Relaxed surfaces of CsLiCu2Si4O12 (C2/m)

Miller indices refer to the conventional cell with roughly a = 5.4 Å, b = 8.8 Å, c = 10.8 Å, beta = 95.6°. A slab's termination, or an adsorbate's site, needn't be the most stable one. Unless it was free, the lattice is the bulk crystal's, which may come from another functional.

A (311) slab (7 Cs, 14 Cu, 7 Li, 84 O and 28 Si atoms), relaxed in r2SCAN+U with the first 50 atoms held:
140
Lattice="12.2305 0 0 5.5686 12.2629 0 0 0 27.6993" pbc="T T F"
O 3.42 3.183 11.832
O 6.102 9.358 11.803
Si 14.092 11.719 12.046
O 4.735 0.856 12.078
Li 6.496 1.902 12.156
O 8.258 2.949 12.234
Cs 15.396 8.034 12.156
Si 4.469 4.349 12.266
O 9.573 0.622 12.48
O 12.459 6.71 12.509
Si 9.621 2.241 12.633
O 2.118 1.116 12.651
O 5.889 3.785 12.696
Cu 7.579 4.65 12.735
O 9.142 5.566 12.691
O 7.016 6.272 13.315
Cu 8.579 7.189 13.27
O 10.269 8.053 13.31
Si 6.537 9.597 13.373
O 14.04 10.722 13.355
O 3.699 5.128 13.497
O 6.585 11.217 13.526
Si 11.689 7.49 13.739
Cs 12.993 3.805 13.85
O 7.9 8.89 13.772
Li 9.662 9.936 13.85
O 11.423 10.983 13.928
Si 2.066 0.12 13.96
O 10.056 2.481 14.202
O 12.739 8.656 14.174
O 5.284 9.15 14.345
Si 12.786 10.275 14.327
Cu 5.176 0.421 14.429
O 6.739 1.337 14.384
O 9.054 11.819 14.389
O 4.613 2.043 15.008
Cu 6.176 2.959 14.964
O 7.866 3.824 15.004
O 11.637 6.493 15.048
Si 4.134 5.368 15.066
O 1.296 0.899 15.19
O 4.182 6.988 15.219
Si 9.286 3.261 15.433
O 5.497 4.661 15.465
Li 7.259 5.707 15.543
Cs 16.158 11.838 15.543
O 9.02 6.753 15.621
Si 5.232 8.153 15.653
O 10.335 4.426 15.867
O 13.221 10.515 15.896
O 9.165 9.327 7.734
Li 11.523 10.815 7.924
O 8.186 11.788 8.116
O 15.766 11.332 8.337
O 11.604 8.825 8.39
O 5.12 5.351 8.477
O 5.158 0.384 8.595
Cs 2.41 4.17 8.578
O 8.544 7.018 8.647
Cu 9.984 7.942 8.596
Si 8.32 10.255 8.724
O 13.086 11.626 8.699
Cu 6.861 1.033 9.125
O 14.069 9.334 9.109
Si 3.724 0.119 9.205
O 11.872 2.779 9.204
Si 14.494 10.926 9.155
O 8.455 1.788 9.421
O 6.968 9.668 9.355
Si 12.657 8.767 9.599
O 6.316 2.626 9.728
Cu 7.911 3.45 9.814
O 9.61 4.219 9.869
Si 5.724 5.756 9.884
O 9.293 10.88 10.008
Cs 12.102 0.091 10.108
O 3.008 1.254 10.12
O 13.099 7.253 10.088
O 5.898 7.373 10.137
Si 11.041 3.578 10.281
O 7.172 5.097 10.269
Li 8.883 6.007 10.35
O 10.592 7.029 10.4
Si 6.868 8.569 10.571
O 12.056 4.837 10.744
O 14.792 10.982 10.8
O 11.852 9.551 10.915
O 4.57 5.388 11.033
Si 12.002 6.414 10.95
O 8.337 8.165 11.092
Cu 10.118 8.798 11.11
Cu 11.184 11.347 11.458
O 7.141 0.126 11.617
Si 3.372 1.575 11.695
O 10.872 2.741 11.711
O 2.883 4.868 15.988
Si 10.383 6.034 16.005
O 6.614 7.484 16.083
Cu 8.139 8.525 16.241
Cu 9.206 11.074 16.589
O 10.986 11.707 16.607
Si 1.753 1.196 16.749
O 9.185 2.221 16.666
O 7.472 10.322 16.784
O 4.531 8.89 16.899
O 1.699 2.772 16.955
Si 12.456 11.303 17.128
O 3.163 0.58 17.3
Li 4.872 1.602 17.349
O 6.583 2.512 17.43
Si 2.714 4.031 17.419
O 7.857 0.236 17.563
O 0.657 0.356 17.611
O 10.747 6.355 17.579
Cs 13.884 7.519 17.591
O 10.031 8.992 17.691
Si 8.032 1.853 17.815
O 4.145 3.391 17.83
Cu 5.844 4.159 17.886
O 7.439 4.983 17.972
Si 6.667 11.105 18.1
O 5.3 5.821 18.278
O 12.356 10.204 18.345
O 14.114 4.83 18.496
Si 10.031 7.491 18.494
Si 4.83 8.946 18.545
Cu 6.894 6.577 18.574
O 5.255 10.538 18.591
O 6.237 8.246 19
Si 11.003 9.617 18.976
O 5.211 0.591 19.052
Cs 11.345 3.44 19.122
O 8.597 7.226 19.105
Cu 9.339 11.93 19.104
O 8.635 2.258 19.222
O 7.72 11.047 19.31
O 15.788 8.54 19.362
O 11.137 8.084 19.583
Li 7.801 9.057 19.775
O 10.158 10.545 19.965

A (311) slab (7 Cs, 14 Cu, 7 Li, 84 O and 28 Si atoms), relaxed in r2SCAN+U with the first 50 atoms held:
140
Lattice="12.2305 0 0 5.5686 12.2629 0 0 0 27.6993" pbc="T T F"
O 3.42 3.183 11.832
O 6.102 9.358 11.803
Si 14.092 11.719 12.046
O 4.735 0.856 12.078
Li 6.496 1.902 12.156
O 8.258 2.949 12.234
Cs 15.396 8.034 12.156
Si 4.469 4.349 12.266
O 9.573 0.622 12.48
O 12.459 6.71 12.509
Si 9.621 2.241 12.633
O 2.118 1.116 12.651
O 5.889 3.785 12.696
Cu 7.579 4.65 12.735
O 9.142 5.566 12.691
O 7.016 6.272 13.315
Cu 8.579 7.189 13.27
O 10.269 8.053 13.31
Si 6.537 9.597 13.373
O 14.04 10.722 13.355
O 3.699 5.128 13.497
O 6.585 11.217 13.526
Si 11.689 7.49 13.739
Cs 12.993 3.805 13.85
O 7.9 8.89 13.772
Li 9.662 9.936 13.85
O 11.423 10.983 13.928
Si 2.066 0.12 13.96
O 10.056 2.481 14.202
O 12.739 8.656 14.174
O 5.284 9.15 14.345
Si 12.786 10.275 14.327
Cu 5.176 0.421 14.429
O 6.739 1.337 14.384
O 9.054 11.819 14.389
O 4.613 2.043 15.008
Cu 6.176 2.959 14.964
O 7.866 3.824 15.004
O 11.637 6.493 15.048
Si 4.134 5.368 15.066
O 1.296 0.899 15.19
O 4.182 6.988 15.219
Si 9.286 3.261 15.433
O 5.497 4.661 15.465
Li 7.259 5.707 15.543
Cs 16.158 11.838 15.543
O 9.02 6.753 15.621
Si 5.232 8.153 15.653
O 10.335 4.426 15.867
O 13.221 10.515 15.896
O 9.223 9.357 7.77
Li 11.519 10.794 7.93
O 8.197 11.797 8.122
O 15.774 11.333 8.338
O 11.634 8.792 8.391
O 5.138 5.358 8.477
O 5.166 0.403 8.582
Cs 2.423 4.183 8.582
Cu 9.998 7.984 8.689
Si 8.345 10.274 8.746
O 13.089 11.618 8.696
O 8.479 7.184 8.848
Cu 6.871 1.031 9.119
O 14.09 9.329 9.102
Si 3.734 0.145 9.202
O 11.885 2.769 9.211
Si 14.498 10.924 9.153
O 8.466 1.786 9.407
O 6.992 9.684 9.373
Si 12.682 8.761 9.608
O 6.327 2.622 9.726
Cu 7.922 3.445 9.814
O 9.626 4.216 9.859
Si 5.734 5.754 9.89
O 9.312 10.92 10.025
Cs 12.107 0.087 10.12
O 3.013 1.276 10.115
O 13.123 7.246 10.098
O 5.903 7.373 10.144
Si 11.052 3.574 10.283
O 7.176 5.089 10.281
Li 8.904 5.975 10.374
O 10.608 7.006 10.382
Si 6.877 8.568 10.572
O 12.074 4.827 10.751
O 14.796 10.985 10.798
Si 12.017 6.405 10.946
O 11.888 9.551 10.909
O 4.572 5.387 11.031
O 8.341 8.183 11.144
Cu 10.146 8.787 11.16
Cu 11.177 11.354 11.422
O 7.141 0.124 11.62
Si 3.372 1.577 11.695
O 10.874 2.739 11.712
O 2.881 4.87 15.987
Si 10.383 6.032 16.004
O 6.614 7.485 16.08
Cu 8.147 8.518 16.277
Cu 9.178 11.085 16.539
O 10.982 11.689 16.556
O 9.183 2.223 16.668
Si 1.738 1.204 16.754
O 7.435 10.321 16.79
O 1.681 2.783 16.948
O 4.528 8.887 16.901
Si 12.447 11.305 17.128
O 3.148 0.604 17.318
Li 4.851 1.634 17.325
O 6.579 2.521 17.418
Si 2.703 4.035 17.416
O 7.852 0.236 17.555
O 0.632 0.364 17.602
O 10.742 6.333 17.584
Cs 13.878 7.522 17.579
O 10.012 8.953 17.674
Si 8.021 1.856 17.809
O 4.129 3.393 17.84
Cu 5.833 4.164 17.885
O 7.428 4.987 17.974
Si 6.642 11.111 18.091
O 5.289 5.823 18.292
O 12.331 10.188 18.326
O 14.1 4.84 18.489
Si 10.021 7.464 18.498
Si 4.825 8.948 18.546
Cu 6.884 6.578 18.581
O 5.234 10.544 18.598
O 5.276 0.425 18.851
O 6.235 8.254 19.004
Si 10.978 9.598 18.953
Cu 9.326 11.888 19.01
Cs 11.332 3.426 19.117
O 8.589 7.206 19.117
O 8.617 2.252 19.222
O 7.69 11.08 19.309
O 15.78 8.539 19.361
O 11.127 8.075 19.577
Li 7.805 9.078 19.769
O 10.1 10.515 19.929

A (11-3) slab (4 Cs, 8 Cu, 4 Li, 48 O and 16 Si atoms), relaxed in r2SCAN+U with the first 28 atoms held:
80
Lattice="5.1506 0 0 -2.5034 16.7429 0 0 0 28.1613" pbc="T T F"
Cu -1.038 13.069 12.143
Si 0.091 0.652 12.204
O 0.252 15.119 12.359
O 0.207 2.234 12.644
O 2.996 8.268 12.572
O 0.448 12.126 12.857
Si 3.112 9.85 13.012
Cu 1.737 14.176 13.073
O 2.662 16.395 13.433
O -1.917 13.367 13.699
O -0.767 10.021 14.047
O 1.81 10.093 13.958
Si 0.506 11.064 14.033
Si 0.331 2.939 14.128
O 1.604 3.982 14.115
Cs 0.418 7.001 14.081
Li -0.833 15.373 14.081
O 4.177 3.91 14.203
O 2.754 0.636 14.462
O 0.822 14.351 14.728
Si 2.875 4.153 15.149
Cu 1.747 16.57 15.088
O 0.389 1.876 15.305
O 0.63 11.769 15.518
O 2.992 5.735 15.589
O -1.918 15.627 15.802
Cu 1.875 0.933 16.019
Si 0.746 13.351 15.957
Cs -2.432 16.626 8.348
O -1.263 13.779 8.497
O 1.434 13.716 8.57
O -0.454 9.857 8.674
O 0.531 7.157 8.862
Cu 0.867 8.925 9.389
O 2.555 11.5 9.383
Si 2.695 13.082 9.416
Si 0.073 13.95 9.384
O 0.15 15.557 9.739
O 0.316 4.614 9.759
O 2.549 8.546 9.98
Si 0.34 6.152 10.117
Cu -1.259 10.448 10.163
O -0.026 12.879 10.572
O 0.272 9.826 10.896
Cs 2.869 3.648 10.989
O 4.137 6.563 10.984
O 2.721 13.767 10.964
Si 2.815 7.472 11.139
Li 1.296 11.442 11.111
O 1.366 0.394 11.237
O 3.964 0.52 11.187
Si 0.201 16.226 11.23
O 1.543 6.462 11.259
O 3.111 10.889 11.797
O 2.852 3.104 16.34
O -0.658 7.503 16.919
O 2.044 13.462 16.917
O -0.539 13.635 16.876
Li 4.63 2.451 16.999
Si 3.167 6.578 16.992
Si -1.883 14.519 16.967
O 3.331 0.351 17.13
O 1.882 7.532 17.113
O 0.46 4.09 17.176
O 0.915 1.129 17.574
Cs 3.129 10.57 17.583
Cu 1.977 3.45 17.935
Si 0.539 7.838 18.044
O 3.327 5.59 18.253
O -1.87 15.232 18.406
O 0.511 9.337 18.503
O 3.364 2.558 18.748
Cu -0.114 5.015 18.683
Si 0.8 0.041 18.796
Si 3.316 0.945 18.751
O 0.506 6.747 19.272
O 1.225 4.129 19.434
O 2.15 0.244 19.637
O 4.63 0.48 19.575
Li 2.109 5.79 19.725

A (20-3) slab (5 Cs, 10 Cu, 5 Li, 60 O and 20 Si atoms), relaxed in r2SCAN+U with the first 45 atoms held:
100
Lattice="8.7994 0 0 -4.3997 12.8332 0 0 0 29.8612" pbc="T T F"
O 4.4 4.657 12.674
Li 0 8.596 12.681
Cu 3.009 8.596 12.681
Cu 5.79 8.596 12.681
O 4.4 12.536 12.688
Si -2.874 12.061 12.998
Si 2.874 12.061 12.998
O 4.4 8.079 13.723
O 2.203 0.526 13.751
O 6.597 0.526 13.751
Cs 0 2.906 13.806
O -1.604 7.925 13.768
O 1.604 7.925 13.768
O -2.796 10.721 13.844
O 2.796 10.721 13.844
O 2.203 5.287 13.861
O 6.597 5.287 13.861
O 0 10.567 13.889
Si -1.525 6.585 14.614
Si 1.525 6.585 14.614
O 4.4 1.156 14.938
O 0 6.11 14.924
Cu -1.39 10.05 14.931
Cu 1.39 10.05 14.931
Li 4.4 10.05 14.931
Si 2.874 0.681 15.247
Si 5.925 0.681 15.247
O 2.197 1.979 16
O 6.602 1.979 16
O -2.796 9.379 16.017
O 2.796 9.379 16.017
O 0 9.532 15.972
Cs 4.4 4.36 16.055
O -2.197 6.741 16.11
O 2.197 6.741 16.11
O 4.4 12.02 16.139
O -1.604 12.174 16.093
O 1.604 12.174 16.093
Si 2.874 8.039 16.863
Si 5.925 8.039 16.863
O 0 2.61 17.187
O 4.4 7.563 17.173
Cu -3.009 11.503 17.18
Li 0 11.503 17.18
Cu 3.009 11.503 17.18
O 4.4 9.332 8.068
O -2.58 7.613 9.12
O 2.58 7.613 9.12
Si 3.211 9.06 9.192
Si 5.588 9.06 9.192
O -2.314 10.419 9.336
O 2.314 10.419 9.336
O 0 7.568 9.436
Cs 0 0.076 9.457
Li 4.4 6.803 10.403
Cu -1.37 6.976 10.394
Cu 1.37 6.976 10.394
O 4.4 9.051 10.432
O 0 11.092 10.406
Si -1.506 10.626 10.757
Si 1.506 10.626 10.757
O 2.803 6.342 11.43
O 5.996 6.342 11.43
O 0 6.49 11.467
O -2.198 11.914 11.507
O 2.198 11.914 11.507
O -1.622 9.262 11.565
O 1.622 9.262 11.565
Cs 4.4 1.717 11.656
O 2.16 3.689 11.719
O 6.639 3.689 11.719
Si 2.82 4.98 12.357
Si 5.979 4.98 12.357
Si 1.57 2.269 17.501
Si 7.229 2.269 17.501
O 2.241 3.543 18.156
O 6.559 3.543 18.156
O -2.149 8.219 18.309
O 2.149 8.219 18.309
O -1.622 10.871 18.267
O 1.622 10.871 18.267
O 4.4 0.78 18.358
O 1.59 0.895 18.4
O 7.21 0.895 18.4
Cs 0 5.615 18.504
Si -1.518 9.491 19.102
Si 1.518 9.491 19.102
Cu 3.032 0.303 19.447
Cu 5.768 0.303 19.447
O 0 9.081 19.444
O 4.4 11.133 19.395
Li 0 0.473 19.518
O 0 12.558 20.412
O -2.294 9.765 20.508
O 2.294 9.765 20.508
Si -3.209 11.086 20.656
Si 3.209 11.086 20.656
O -2.58 12.547 20.71
O 2.58 12.547 20.71
O 4.4 10.883 21.771

A (201) slab (5 Cs, 10 Cu, 5 Li, 60 O and 20 Si atoms), relaxed in r2SCAN+U with the first 37 atoms held:
100
Lattice="8.7994 0 0 4.3997 11.4117 0 0 0 28.9616" pbc="T T F"
Cs 0 0 12.565
O 4.4 1.969 13.249
O 6.597 9.111 13.183
O 11.002 9.111 13.183
Si 2.874 2.506 13.433
Si 5.925 2.506 13.433
O 8.799 6.405 13.597
O 2.796 6.536 13.69
O 6.004 6.536 13.69
Li 4.4 5.266 13.83
Cu 7.409 5.266 13.83
Cu 10.19 5.266 13.83
O 2.796 3.997 13.969
O 6.004 3.997 13.969
O 8.799 4.127 14.062
Si 5.925 8.027 14.227
Si 11.674 8.027 14.227
O 4.4 8.564 14.411
O 2.203 1.421 14.476
O 6.597 1.421 14.476
Cs 8.799 10.532 15.095
O 6.602 8.232 15.713
O 10.997 8.232 15.713
O 8.799 1.09 15.778
Si 1.525 1.626 15.963
Si 7.274 1.626 15.963
O 4.4 5.526 16.127
O 7.195 5.657 16.22
O 10.404 5.657 16.22
Cu 3.009 4.387 16.359
Cu 5.79 4.387 16.359
Li 8.799 4.387 16.359
O 1.604 3.117 16.499
O 7.195 3.117 16.499
O 4.4 3.248 16.592
Si 7.274 7.148 16.756
Si 10.325 7.148 16.756
O 4.4 3.894 8.054
Li 4.4 7.144 8.081
O 6.169 8.519 8.317
O 11.43 8.519 8.317
O 2.689 5.895 8.414
O 6.111 5.895 8.414
Cu 7.45 7.187 8.595
Cu 10.149 7.187 8.595
O 8.799 8.353 8.61
O 8.799 6.044 8.875
Si 3.207 4.526 9.005
Si 5.593 4.526 9.005
O 4.4 10.383 9.117
O 2.291 3.29 9.498
O 6.509 3.29 9.498
Cs 4.4 0.722 9.646
Si 5.577 9.3 9.562
Si 12.022 9.3 9.562
O 4.4 4.908 10.222
O 4.4 8.338 10.329
O 8.799 2.756 10.673
O 6.554 10.002 10.667
O 11.045 10.002 10.667
Si 1.478 3.364 10.931
Si 7.321 3.364 10.931
Li 8.799 6.17 11.127
O 7.229 7.524 11.098
O 10.369 7.524 11.098
O 7.272 4.864 11.426
O 10.326 4.864 11.426
Cu 2.987 6.217 11.443
Cu 5.813 6.217 11.443
Si 7.315 8.972 11.722
Si 10.284 8.972 11.722
O 8.799 9.608 11.903
O 2.187 2.297 11.959
O 6.612 2.297 11.959
O 8.799 7.667 16.93
O 2.198 0.56 16.979
O 6.601 0.56 16.979
Cs 4.4 9.656 18.087
O 4.4 0.356 18.195
O 6.52 7.283 18.181
O 11.079 7.283 18.181
Si 2.828 0.641 18.515
Si 5.972 0.641 18.515
Li 4.4 3.339 18.847
O 8.799 4.558 18.75
O 2.759 4.681 18.86
O 6.041 4.681 18.86
Cu 1.383 3.417 18.952
Cu 7.416 3.417 18.952
O 2.722 2.143 19.118
O 6.077 2.143 19.118
O 8.799 2.278 19.056
Si 2.823 6.24 19.35
Si 5.976 6.24 19.35
O 6.686 10.873 19.427
O 10.913 10.873 19.427
O 4.4 6.639 19.484
Cs 8.799 8.768 20.546
O 6.803 6.499 20.685
O 10.796 6.499 20.685
